Relaxed structures: amorphous C80Si13N7 at 2.129 g/cm³

A learned potential made each cell by melting and quenching, and DFT then relaxed it at 0 K.

A cell of the glass, at a fixed density (C78N6Si13), relaxed in r2SCAN+rVV10:
97
Lattice="10.2631 0 0 0 10.2631 0 0 0 10.2631" pbc="T T T"
N 3.627 0.025 0.036
N 1.213 9.897 0.001
Si 4.409 7.598 0.343
C 0.313 0.675 0.377
C 8.394 4.202 0.355
C 8.94 2.921 0.494
C 8.559 6.625 0.574
C 4.723 5.845 0.786
C 5.451 1.702 0.86
C 5.07 3.063 0.95
C 8.961 5.298 1.022
C 7.157 9.555 1.21
Si 2.753 9.67 1.405
C 9.846 2.637 1.546
C 8.911 7.654 1.456
C 0.338 1.392 1.58
C 3.525 8.053 1.845
C 8.153 8.857 1.824
C 5.527 3.878 2.057
C 9.87 5.019 2.127
C 4.996 5.268 2.07
Si 6.297 0.689 2.178
C 10.119 3.662 2.488
C 9.847 7.403 2.471
C 0.21 6.152 2.8
N 7.06 2.057 2.858
C 6.576 3.262 2.894
C 3.632 7.297 2.991
C 2.649 0.084 3.109
C 4.273 5.95 3.115
C 8.52 9.146 3.204
Si 1.334 1.317 3.272
C 9.777 8.439 3.451
C 1.324 6.196 3.707
C 0.415 3.152 3.783
C 6.05 9.821 3.798
C 2.228 5.056 4.106
C 3.693 5.08 4.142
C 7.105 3.921 4.202
C 7.481 5.313 4.242
C 7.515 9.466 4.155
N 1.56 7.446 4.315
C 3.011 7.882 4.317
C 3.321 9.499 4.258
C 1.617 3.78 4.445
N 7.777 6.424 4.401
C 0.441 8.345 4.504
C 4.965 9.29 4.488
C 9.654 2.686 4.834
C 4.424 4.056 4.876
C 8.228 2.99 4.966
C 5.787 3.708 5.012
C 2.237 2.922 5.356
C 7.987 9.308 5.472
C 1.538 1.606 5.562
C 3.797 7.51 5.603
C 4.989 8.257 5.615
C 0.045 1.838 5.811
C 3.589 3.291 5.934
Si 9.701 8.864 5.888
Si 2.762 0.117 5.971
C 7.583 2.509 6.108
C 6.136 2.836 6.136
Si 4.575 1.672 6.464
C 6.055 8.133 6.627
C 7.299 8.818 6.591
C 3.308 6.875 6.87
C 9.645 1.482 7.04
C 8.307 1.964 7.218
C 3.712 4.089 7.299
Si 5.693 4.089 7.588
C 3.391 5.571 7.55
C 2.443 9.299 7.65
C 9.541 8.516 7.682
C 6.249 7.211 7.758
C 8.158 8.485 7.778
C 3.107 7.913 7.911
C 6.244 5.854 8.011
C 0.012 0.826 8.194
N 4.539 1.507 8.229
Si 0.714 9.363 8.435
C 7.904 2.326 8.561
Si 3.407 2.809 8.757
C 6.963 3.365 8.758
C 7.264 7.881 8.792
C 3.524 5.886 8.946
Si 2.553 0.532 9.061
C 7.07 5.648 9.19
C 3.339 7.288 9.166
C 9.817 1.135 9.481
C 8.796 2.077 9.64
C 7.398 4.357 9.634
Si 5.126 0.685 9.664
C 7.722 6.755 9.681
C 4.146 5.063 10.025
Si 6.277 8.992 9.965
C 4.241 3.66 10.152

A cell of the glass, at a fixed density (C81N8Si13), relaxed in r2SCAN+rVV10:
102
Lattice="10.4188 0 0 0 10.4188 0 0 0 10.4188" pbc="T T T"
C 6.862 5.887 0.418
C 6.25 4.605 0.525
C 9.483 10.11 0.558
C 0.258 0.433 0.681
C 4.879 1.948 0.815
C 7.379 8.232 0.923
Si 3.124 1.314 1.114
Si 1.658 3.762 1.067
N 3.246 4.371 1.097
Si 3.415 6.054 1.224
C 6.586 7.072 1.163
C 8.449 10.278 1.462
C 0.366 1.474 1.628
Si 4.884 3.807 1.556
C 7.374 9.409 1.685
N 3.648 10.092 1.688
C 1.68 2.107 1.966
C 2.105 6.861 2.243
Si 5.058 0.689 2.328
C 5.735 6.99 2.301
C 8.518 0.885 2.375
C 9.602 1.794 2.368
C 0.596 4.73 2.406
C 4.824 5.909 2.452
C 2.82 9.486 2.616
C 1.177 5.949 2.916
C 2.413 8.08 2.909
C 6.641 9.952 2.944
C 9.393 2.858 3.235
C 10.046 4.133 3.272
C 7.547 0.704 3.372
C 4.497 3.289 3.389
C 4.166 1.931 3.462
C 5.935 7.583 3.577
C 2.36 10.293 3.695
Si 2.316 1.722 3.77
C 4.748 5.577 3.868
C 6.501 8.803 3.945
C 4.222 4.333 4.338
C 0.929 6.208 4.283
C 2.275 8.12 4.328
C 8.479 2.684 4.36
C 9.56 4.7 4.526
C 5.637 6.507 4.539
C 7.709 1.452 4.55
C 2.376 9.481 4.823
C 1.799 7.043 4.997
C 10.305 5.7 5.105
N 1.594 2.262 5.166
C 8.595 3.841 5.164
C 7.103 8.755 5.206
C 6.528 6.29 5.611
C 7.692 0.774 5.853
C 7.375 7.452 5.857
C 7.729 9.784 5.966
Si 3.761 4.018 6.215
C 2.48 9.927 6.157
C 6.569 4.948 6.34
C 7.806 4.073 6.382
Si 2.249 1.469 6.478
C 10.376 6.137 6.51
N 3.867 2.243 6.563
Si 1.873 6.376 6.677
C 8.405 7.716 6.791
C 5.517 4.261 6.923
C 8.129 1.485 6.988
C 8.524 9.162 6.984
N 2.361 4.772 7.114
C 7.495 2.833 7.219
C 9.522 6.927 7.228
C 2.684 9.054 7.22
C 4.783 1.934 7.488
C 2.793 7.64 7.604
C 5.949 2.931 7.653
C 9.385 9.891 7.837
C 9.15 0.95 7.856
C 8.349 3.879 7.933
C 9.744 3.437 8.178
C 9.995 2.07 8.372
Si 0.851 4.682 8.424
C 2.547 9.76 8.439
C 9.903 7.25 8.639
C 4.476 1.195 8.675
Si 4.452 7.179 8.666
Si 1.407 2.135 8.795
C 10.189 8.938 8.849
C 3.257 0.395 8.928
C 7.707 4.621 9.05
N 0.642 6.397 9.095
C 5.977 2.893 9.171
Si 2.002 7.465 9.329
C 1.315 9.314 9.301
C 8.659 6.999 9.528
N 1.435 3.653 9.71
C 7.867 5.857 9.719
C 5.155 1.926 9.755
C 6.673 3.922 9.776
C 2.365 0.939 9.956
N 3.434 6.861 10.084
C 9.36 9.099 10.08
C 1.292 0.029 10.24
C 8.388 8.127 10.308

A cell of the glass, at a fixed density (C79N6Si13), relaxed in r2SCAN+rVV10:
98
Lattice="10.2927 0 0 0 10.2927 0 0 0 10.2927" pbc="T T T"
C 0.952 3.243 0.06
C 6.721 6.191 0.241
C 7.533 2.511 0.257
C 5.865 8.566 0.334
C 2.355 5.65 0.53
N 9.653 8.874 0.465
C 6.535 9.802 0.609
C 10.072 9.957 0.591
C 3.318 6.687 0.718
C 0.395 0.919 0.785
C 7.169 5.019 0.867
C 6.497 7.406 0.946
C 1.741 3.398 1.227
C 2.315 4.65 1.538
C 7.487 2.212 1.632
C 1.104 1.118 1.975
C 1.928 2.269 2.044
C 7.039 9.985 1.977
C 3.826 6.688 2.103
C 7.418 5.087 2.259
C 6.946 7.529 2.302
C 7.257 1.032 2.476
C 4.014 7.82 2.74
Si 7.912 3.449 2.93
C 7.037 8.893 2.894
Si 3.308 5.133 3.034
C 7.272 6.31 2.968
N 0.17 7.662 2.958
C 0.829 0.45 3.273
N 9.615 3.306 3.438
C 4.07 8.913 3.369
Si 3.011 2.457 3.468
N 4.225 3.693 3.465
C 0.603 6.623 3.589
C 4.005 10.165 3.622
N 3.968 1.063 3.8
Si 0.784 9.047 3.83
C 7.14 1.294 3.906
Si 10.125 4.875 4.095
Si 0.236 1.946 4.175
C 7.18 9.16 4.314
C 7.032 2.729 4.445
C 1.704 6.783 4.648
C 1.706 2.947 4.83
Si 5.266 3.399 4.844
C 2.507 5.489 4.755
Si 7.42 6.293 4.827
C 7.089 0.231 4.851
C 1.366 4.438 5.044
N 8.74 5.169 5.168
C 7.42 8.098 5.25
C 1.582 8.01 5.269
C 2.506 2.275 5.811
C 10.084 1.458 5.915
Si 8.183 3.627 5.865
C 7.177 0.522 6.283
C 3.79 2.785 6.269
Si 5.845 5.12 6.279
C 0.849 0.508 6.427
C 2.172 1.005 6.351
Si 3.47 4.876 6.448
C 9.506 2.488 6.582
C 7.655 8.428 6.562
C 1.561 8.285 6.795
Si 1.097 5.134 6.869
C 0.659 9.541 6.995
C 7.642 9.751 7.065
C 3.226 0.601 7.199
C 4.143 1.69 7.261
C 7.019 3.928 7.409
C 0.742 7.019 7.473
C 8.244 7.444 7.54
Si 6.857 2.041 7.616
C 9.682 7.745 7.703
C 9.813 9.13 7.673
C 2.649 8.527 7.809
C 9.982 2.783 7.94
C 3.408 9.695 7.958
C 8.701 10.04 8.036
C 5.223 1.501 8.055
C 0.317 4.033 8.146
C 7.468 6.718 8.274
C 1.565 6.673 8.762
C 8.781 0.839 8.859
C 9.9 1.802 8.942
C 7.136 4.444 8.859
C 2.64 7.582 8.866
C 5.352 0.405 8.959
C 4.431 9.645 8.965
C 6.892 5.893 9.104
C 7.503 1.457 9.428
C 0.845 4.311 9.422
C 1.528 5.575 9.656
C 6.454 0.449 9.834
C 4.674 8.54 9.831
C 3.601 7.567 9.942
C 0.344 1.974 10.117
C 7.347 3.906 10.151

A cell of the glass, at a fixed density (C81N8Si13), relaxed in r2SCAN+rVV10:
102
Lattice="10.4188 0 0 0 10.4188 0 0 0 10.4188" pbc="T T T"
C 8.994 1.237 0.112
C 0.761 2.05 0.125
C 5.786 8.914 0.082
C 10.301 0.875 0.225
C 7.87 0.344 0.284
C 0.369 9.945 0.308
C 2.624 3.482 0.662
N 7.093 3.825 0.827
Si 7.818 5.408 0.792
C 1.982 2.247 0.89
N 9.63 5.046 0.883
C 0.8 7.303 0.904
Si 9.847 3.324 0.992
Si 3.543 5.789 1.171
C 4.51 7.28 1.226
C 5.966 9.687 1.226
C 6.836 0.393 1.259
C 1.301 9.639 1.32
C 1.424 8.284 1.665
C 2.922 4.233 1.863
Si 0.127 5.997 2.011
C 2.143 1.538 2.168
C 1.818 0.172 2.322
C 6.662 1.32 2.325
Si 7.318 2.986 2.385
C 4.951 7.912 2.42
C 5.406 9.252 2.412
C 7.172 5.914 2.471
C 9.188 3.085 2.761
C 9.381 7.064 3.043
C 2.481 3.747 3.159
C 6.045 5.176 3.198
C 2.445 2.317 3.355
C 8.082 6.44 3.363
C 5.944 0.962 3.493
C 6.17 3.832 3.51
Si 1.463 8.214 3.518
C 4.941 7.281 3.647
N 1.988 9.97 3.552
C 5.6 10.009 3.57
C 9.972 3.546 3.688
C 9.987 8.012 3.835
Si 1.023 4.655 3.872
C 5.082 5.907 3.924
C 5.367 3.186 4.492
C 5.542 1.746 4.644
C 2.391 0.221 4.685
C 2.533 1.63 4.65
C 8.058 5.985 4.694
C 4.957 8.075 4.78
C 5.4 9.383 4.761
C 9.377 8.573 5.017
C 4.469 5.392 5.081
C 4.44 3.998 5.248
C 8.304 9.353 5.282
N 0.931 5.457 5.457
Si 1.988 6.86 5.454
C 8.49 5.277 5.606
C 5.408 1.08 5.934
C 2.67 2.339 5.941
C 4.353 7.723 5.961
C 3.832 6.346 6.097
C 5.397 9.958 6.087
C 3.401 3.524 6.151
N 1.485 8.249 6.395
Si 2.416 9.723 6.372
Si 9.984 5.234 6.638
Si 10.182 8.215 6.693
C 7.922 9.532 6.656
C 4.196 8.984 6.771
C 6.578 9.575 6.989
C 1.964 1.764 7.102
C 5.641 1.805 7.051
N 1.658 0.488 7.282
C 3.243 4.312 7.351
C 3.61 5.687 7.432
N 9.941 6.72 7.505
C 9.039 9.298 7.627
C 6.124 2.48 7.98
C 4.751 8.545 8.084
C 1.708 2.645 8.203
C 9.485 4.342 8.237
C 6.061 9.044 8.189
Si 7.536 4.867 8.29
C 2.568 3.698 8.454
C 3.674 6.307 8.733
C 9.764 3.068 8.931
C 6.618 3.294 8.906
C 4.305 7.581 9.047
C 9.053 9.414 8.972
C 0.603 2.514 9.126
Si 9.6 6.176 9.15
C 6.645 9.145 9.442
N 7.85 6.057 9.611
C 7.854 9.812 9.707
C 2.769 4.203 9.772
C 3.343 5.467 9.851
C 10.183 8.955 9.898
C 8.795 2.613 10.013
C 7.417 3.154 10.041
C 0.035 7.579 10.158
C 4.789 7.888 10.389

A cell of the glass, at a fixed density (C81N8Si13), relaxed in r2SCAN+rVV10:
102
Lattice="10.4188 0 0 0 10.4188 0 0 0 10.4188" pbc="T T T"
C 10.382 4.994 0.067
C 9.373 7.245 0.211
C 7.907 6.769 0.28
N 9.436 0.958 0.432
C 0.048 6.42 0.351
Si 0.318 2.135 0.468
C 1.54 6.616 0.458
C 5.406 7.125 0.744
C 0.427 3.968 0.842
C 6.808 7.562 0.847
Si 3.583 0.385 1.136
C 5.793 9.764 1.105
C 6.919 8.917 1.376
Si 9.425 9.912 1.379
C 4.319 7.819 1.478
C 2.181 6.362 1.798
C 4.465 9.272 1.77
C 3.286 7.095 1.919
N 4.533 1.581 2.047
C 1.311 1.694 1.96
C 1.162 4.12 2.12
C 7.831 9.73 2.236
C 2.073 0.444 2.283
Si 6.231 0.807 2.354
C 1.8 5.243 2.649
C 1.514 2.813 2.737
C 0.141 9.34 2.821
C 1.485 9.677 3.012
N 6.874 2.219 3.263
C 4.347 9.732 3.258
Si 3.476 1.149 3.394
C 7.667 8.907 3.447
C 10.011 8.28 3.645
C 5.637 10.183 3.832
C 8.624 7.99 3.878
Si 8.392 2.455 4.023
C 2.346 2.684 4.029
C 2.213 5.08 4.121
C 2.246 8.966 4.066
C 6.428 8.969 4.121
C 3.646 8.879 4.151
C 3.169 3.903 4.354
C 0.436 7.555 4.521
Si 5.87 2.509 4.705
C 4.466 3.849 4.846
C 8.186 6.968 4.757
C 5.851 7.886 4.826
C 5.26 0.751 4.911
C 1.056 5.16 4.961
C 0.11 6.248 4.966
C 6.778 6.757 5.038
C 4.365 8.048 5.047
C 1.606 8.121 4.983
C 9.165 6.052 5.25
C 1.358 2.741 5.326
C 6.479 5.405 5.377
C 0.688 3.926 5.63
C 5.061 4.971 5.581
C 7.511 4.448 5.713
C 7.354 2.977 5.769
C 8.818 4.891 5.912
C 5.13 0.702 6.228
C 3.593 7.586 6.156
C 2.209 7.727 6.246
C 1.324 1.749 6.366
C 1.05 0.441 6.551
C 9.925 4.068 6.623
C 4.686 5.618 6.676
Si 8.617 2.657 7.195
C 4.386 6.833 7.173
N 0.807 9.86 7.156
C 5.222 1.082 7.459
C 1.454 7.631 7.59
N 8.506 1.013 7.943
C 0.043 4.752 7.908
C 0.679 8.765 7.995
Si 1.82 2.335 8.098
C 1.486 5.127 8.064
C 4.868 7.629 8.176
C 1.781 6.497 8.423
Si 6.818 1.122 8.51
C 2.293 4.105 8.459
Si 3.919 1.684 8.674
C 7.934 3.53 8.679
N 5.251 8.564 8.791
Si 9.766 0.592 9.149
C 6.794 2.893 9.128
C 9.776 4.872 9.107
N 0.629 1.777 9.194
C 3.499 4.399 9.216
C 8.342 4.738 9.249
C 10.266 9.185 9.184
C 4.463 3.382 9.306
C 5.78 3.754 9.62
Si 5.514 10.025 9.739
C 2.38 6.493 9.786
N 3.989 0.435 9.87
C 3.682 5.672 9.866
C 6.096 5.082 10.063
C 7.49 5.525 10.095
C 9.651 8.673 10.341
C 5.012 5.957 10.41
